Relaxed structures: P-42m AgIn5Se8(001) on Pnma SrZrO3(010)

2 cells of AgIn5Se8(001) on 2 of SrZrO3(010), with [100] along [100]; the film is strained by +0.3% and −0.5% in the plane and +0.4% along its normal. The learned potential PET-MAD placed the film on the substrate, for up to three pairs of terminations. DFT then relaxed up to 6 Å on each side of the interface, with the rest of the substrate held and the rest of the film rigid, and the same atoms of each slab alone.

The interface (4 Ag, 20 In, 60 O, 32 Se, 20 Sr and 20 Zr atoms), relaxed in r2SCAN+rVV10:
156
Lattice="0 5.8258 0 -11.5639 0 0 0 0 56" pbc="T T F"
O -8.291 2.736 6.799
O -2.51 2.736 6.799
O -6.162 5.648 6.798
O -0.38 5.648 6.798
Sr -8.557 0.238 6.942
Sr -2.775 0.238 6.942
Sr -5.893 3.154 6.947
Sr -0.111 3.154 6.947
O -10.401 1.737 8.545
O -4.619 1.737 8.545
O -9.834 4.651 8.544
O -4.052 4.651 8.544
Zr -11.55 0.02 8.799
Zr -5.768 0.02 8.799
Zr -8.685 2.931 8.799
Zr -2.903 2.931 8.799
O -7.506 1.171 9.099
O -1.724 1.171 9.099
O -6.948 4.085 9.1
O -1.166 4.085 9.1
O -11.15 0.118 10.895
O -5.368 0.118 10.895
Sr -5.803 2.729 10.91
Sr -0.021 2.729 10.91
O -9.085 3.032 10.895
O -3.304 3.032 10.895
Sr -8.65 5.641 10.909
Sr -2.868 5.641 10.909
O -7.446 1.238 12.62
O -1.664 1.238 12.62
O -7.009 4.151 12.62
O -1.227 4.151 12.62
Zr -5.782 0 12.933
Zr 0 0 12.933
Zr -8.673 2.913 12.933
Zr -2.891 2.913 12.933
O -10.336 1.675 13.246
O -4.555 1.675 13.246
O -9.9 4.588 13.246
O -4.118 4.588 13.246
Sr -8.709 0.178 14.984
Sr -2.927 0.178 14.984
O -8.252 2.806 14.984
O -2.47 2.806 14.984
Sr -11.528 3.091 14.984
Sr -5.746 3.091 14.984
O -6.202 5.718 14.984
O -0.42 5.718 14.984
O -10.336 1.675 16.722
O -4.555 1.675 16.722
O -9.9 4.588 16.722
O -4.118 4.588 16.722
Zr -5.782 0 17.035
Zr 0 0 17.035
Zr -8.673 2.913 17.035
Zr -2.891 2.913 17.035
O -7.446 1.238 17.348
O -1.664 1.238 17.348
O -7.009 4.151 17.348
O -1.227 4.151 17.348
O -11.143 0.107 19.086
O -5.361 0.107 19.086
Sr -5.818 2.735 19.086
Sr -0.036 2.735 19.086
O -9.093 3.02 19.086
O -3.312 3.02 19.086
Sr -8.637 5.648 19.086
Sr -2.855 5.648 19.086
O -7.422 1.257 20.849
O -1.645 1.258 20.82
O -7.026 4.171 20.783
O -1.24 4.165 20.791
Zr -8.679 2.907 21.125
Zr -2.899 2.908 21.119
Zr -11.557 5.802 21.116
Zr -5.769 5.799 21.126
O -9.91 4.588 21.419
O -4.096 4.599 21.413
O -10.322 1.658 21.464
O -4.541 1.668 21.484
Sr -2.957 0.146 23.249
O -2.456 2.886 23.184
O -8.305 2.966 23.177
O -6.155 5.672 23.178
O -0.428 5.729 23.184
Sr -8.688 0.097 23.265
Sr -11.495 2.978 23.274
Sr -5.773 2.986 23.315
O -10.059 4.421 24.839
O -4.262 4.445 24.839
O -4.377 1.523 24.948
O -10.174 1.504 24.953
Zr -2.865 2.989 25.131
Zr -0.013 5.791 25.131
Zr -5.829 0.014 25.163
O -7.284 1.403 25.159
Zr -8.621 2.945 25.168
O -1.525 1.371 25.354
O -7.142 4.3 25.509
O -1.341 4.272 25.548
Ag -1.432 1.461 27.578
Se -5.736 0.048 28.187
Se -8.601 2.838 28.189
Se -3.171 3.193 28.253
Se -11.227 5.577 28.251
In -7.219 4.406 29.61
In -10.063 1.505 29.744
In -1.433 4.406 29.694
In -4.382 1.478 29.753
Se -8.492 0.127 31.386
Se -2.723 0.182 31.381
Se -5.944 2.848 31.392
Se -0.144 2.795 31.379
In -10.104 4.398 32.7
In -4.322 4.398 32.7
Se -5.902 0.177 34.015
Se -0.12 0.177 34.015
Se -8.518 2.796 34.016
Se -2.736 2.796 34.016
In -10.104 1.487 35.705
In -4.322 1.487 35.705
In -7.212 4.4 35.691
In -1.43 4.4 35.691
Se -11.401 3.096 37.217
Se -5.619 3.096 37.217
Se -8.796 5.712 37.217
Se -3.014 5.712 37.217
Ag -7.207 1.491 38.587
Ag -1.425 1.491 38.587
Se -8.802 3.09 39.96
Se -3.02 3.09 39.96
Se -11.41 5.707 39.965
Se -5.628 5.707 39.965
In -10.107 1.489 41.474
In -4.324 1.489 41.474
In -7.216 4.399 41.487
In -1.435 4.399 41.487
Se -8.523 0.177 43.163
Se -2.741 0.177 43.163
Se -5.909 2.795 43.165
Se -0.127 2.795 43.165
In -10.104 4.398 44.475
In -4.322 4.398 44.475
Se -0.147 0.134 45.786
Se -5.888 0.193 45.812
Se -8.541 2.776 45.814
Se -2.713 2.838 45.788
In -7.214 4.399 47.446
In -10.218 1.504 47.486
In -4.213 1.465 47.484
In -1.429 4.399 47.543
Se -2.86 0.033 49.047
Se -5.484 3.213 48.986
Se -8.944 5.579 48.989
Se -0.004 2.933 49.051
Ag -7.217 1.485 49.191

The strained slab of P-42m AgIn5Se8(001) alone (4 Ag, 20 In and 32 Se atoms), relaxed in r2SCAN+rVV10:
56
Lattice="0 5.8258 0 -11.5639 0 0 0 0 34.56" pbc="T T F"
Ag -1.432 1.478 6.681
Se -5.782 0.032 6.815
Se -8.647 2.933 6.821
Se -3.158 3.211 6.878
Se -11.264 5.573 6.878
In -7.208 4.393 8.32
In -9.992 1.495 8.382
In -4.428 1.46 8.38
In -1.428 4.391 8.419
Se -8.496 0.123 10.079
Se -2.757 0.184 10.055
Se -5.93 2.829 10.078
Se -0.106 2.767 10.055
In -10.103 4.386 11.387
In -4.321 4.386 11.387
Se -5.901 0.166 12.702
Se -0.119 0.166 12.702
Se -8.516 2.784 12.704
Se -2.734 2.784 12.704
In -10.103 1.475 14.393
In -4.321 1.475 14.393
In -7.21 4.388 14.379
In -1.428 4.388 14.379
Se -11.399 3.084 15.905
Se -5.617 3.084 15.905
Se -8.795 5.7 15.905
Se -3.013 5.7 15.905
Ag -7.206 1.479 17.275
Ag -1.424 1.479 17.275
Se -8.8 3.078 18.648
Se -3.018 3.078 18.648
Se -11.409 5.695 18.653
Se -5.627 5.695 18.653
In -10.105 1.478 20.162
In -4.323 1.478 20.162
In -7.215 4.387 20.175
In -1.433 4.387 20.175
Se -8.521 0.165 21.851
Se -2.739 0.165 21.851
Se -5.908 2.783 21.853
Se -0.126 2.783 21.853
In -10.103 4.386 23.163
In -4.321 4.386 23.163
Se -0.146 0.122 24.474
Se -5.887 0.181 24.499
Se -8.539 2.764 24.501
Se -2.711 2.826 24.475
In -7.213 4.388 26.134
In -10.217 1.492 26.174
In -4.211 1.453 26.171
In -1.427 4.387 26.231
Se -2.859 0.021 27.734
Se -0.002 2.921 27.739
Se -5.483 3.201 27.673
Se -8.942 5.567 27.677
Ag -7.216 1.473 27.879

The interface (4 Ag, 20 In, 60 O, 32 Se, 20 Sr and 20 Zr atoms), relaxed in r2SCAN+rVV10:
156
Lattice="0 5.8258 0 -11.5639 0 0 0 0 56" pbc="T T F"
O -7.375 1.306 6.687
O -1.593 1.306 6.687
O -7.079 4.22 6.681
O -1.298 4.22 6.681
Zr -5.85 0.023 6.959
Zr -0.068 0.023 6.959
Zr -8.607 2.938 6.959
Zr -2.825 2.938 6.959
O -10.214 1.535 7.182
O -4.432 1.535 7.182
O -10.022 4.449 7.184
O -4.24 4.449 7.184
Sr -8.735 0.134 8.803
Sr -2.953 0.134 8.803
Sr -11.502 3.045 8.801
Sr -5.721 3.045 8.801
O -8.262 2.832 8.913
O -2.48 2.832 8.913
O -6.191 5.742 8.912
O -0.409 5.742 8.912
O -10.339 1.672 10.639
O -4.557 1.672 10.639
O -9.898 4.585 10.64
O -4.116 4.585 10.64
Zr -8.68 2.901 10.971
Zr -2.898 2.901 10.971
Zr -11.559 5.813 10.971
Zr -5.777 5.813 10.971
O -7.446 1.238 11.27
O -1.664 1.238 11.27
O -7.009 4.151 11.27
O -1.227 4.151 11.27
O -11.143 0.107 13.008
O -5.361 0.107 13.008
Sr -5.818 2.735 13.008
Sr -0.036 2.735 13.008
O -9.093 3.02 13.008
O -3.312 3.02 13.008
Sr -8.637 5.648 13.008
Sr -2.855 5.648 13.008
O -7.446 1.238 14.745
O -1.664 1.238 14.745
O -7.009 4.151 14.745
O -1.227 4.151 14.745
Zr -5.782 0 15.058
Zr 0 0 15.058
Zr -8.673 2.913 15.058
Zr -2.891 2.913 15.058
O -10.336 1.675 15.371
O -4.555 1.675 15.371
O -9.9 4.588 15.371
O -4.118 4.588 15.371
Sr -8.709 0.178 17.109
Sr -2.927 0.178 17.109
O -8.252 2.806 17.109
O -2.47 2.806 17.109
Sr -11.528 3.091 17.109
Sr -5.746 3.091 17.109
O -6.202 5.718 17.109
O -0.42 5.718 17.109
O -10.336 1.675 18.847
O -4.555 1.675 18.847
O -9.9 4.588 18.847
O -4.118 4.588 18.847
Zr -5.782 0 19.16
Zr 0 0 19.16
Zr -8.673 2.913 19.16
Zr -2.891 2.913 19.16
O -7.446 1.238 19.473
O -1.664 1.238 19.473
O -7.009 4.151 19.473
O -1.227 4.151 19.473
O -11.165 0.097 21.189
O -5.356 0.118 21.217
Sr -5.815 2.723 21.192
Sr -0.016 2.736 21.183
O -9.087 3.032 21.184
O -3.305 3.016 21.236
Sr -2.865 5.645 21.193
Sr -8.649 5.652 21.193
O -7.472 1.206 22.973
O -1.732 1.184 23.001
O -6.946 4.097 22.977
O -1.184 4.095 22.987
Zr -11.556 0.026 23.271
Zr -5.77 0.026 23.333
Zr -8.661 2.937 23.251
Zr -2.905 2.935 23.291
O -10.392 1.734 23.446
O -9.842 4.651 23.501
O -4.594 1.739 23.646
O -4.044 4.645 23.603
Sr -11.467 3.171 25.09
Sr -2.744 0.225 25.173
Sr -8.652 0.256 25.183
Sr -5.99 3.159 25.228
O -2.403 2.735 25.343
O -8.421 2.756 25.266
O -6.249 5.647 25.284
O -0.321 5.66 25.271
Ag -2.087 3.183 27.418
Se -8.377 4.934 28.23
Se -11.345 2.063 28.265
Se -5.528 2.126 28.29
Se -3.043 5.331 28.416
In -7.186 0.797 29.702
In -10.038 3.744 29.727
In -1.375 0.82 29.845
In -4.382 3.694 29.9
Se -8.483 2.361 31.416
Se -0.05 5.015 31.45
Se -2.672 2.425 31.512
Se -5.914 5.083 31.522
In -10.039 0.796 32.797
In -4.257 0.796 32.797
Se -5.837 2.401 34.112
Se -0.055 2.401 34.112
Se -8.453 5.02 34.114
Se -2.671 5.02 34.114
In -7.146 0.798 35.789
In -1.364 0.798 35.789
In -10.039 3.711 35.803
In -4.257 3.711 35.803
Se -8.731 2.11 37.315
Se -2.949 2.11 37.315
Se -11.335 5.32 37.315
Se -5.553 5.32 37.315
Ag -7.142 3.715 38.685
Ag -1.36 3.715 38.685
Se -11.345 2.105 40.063
Se -5.563 2.105 40.063
Se -8.736 5.314 40.057
Se -2.954 5.314 40.057
In -7.151 0.797 41.585
In -1.369 0.797 41.585
In -10.041 3.713 41.572
In -4.259 3.713 41.572
Se -8.457 2.401 43.261
Se -2.675 2.401 43.261
Se -5.844 5.019 43.263
Se -0.062 5.019 43.263
In -10.039 0.796 44.573
In -4.257 0.796 44.573
Se -5.823 2.417 45.909
Se -0.082 2.357 45.884
Se -8.475 5 45.911
Se -2.648 5.062 45.885
In -7.149 0.797 47.544
In -1.363 0.797 47.641
In -10.153 3.727 47.584
In -4.147 3.688 47.581
Se -8.879 1.977 49.087
Se -2.795 2.257 49.144
Se -11.502 5.157 49.149
Se -5.419 5.437 49.083
Ag -7.152 3.709 49.289
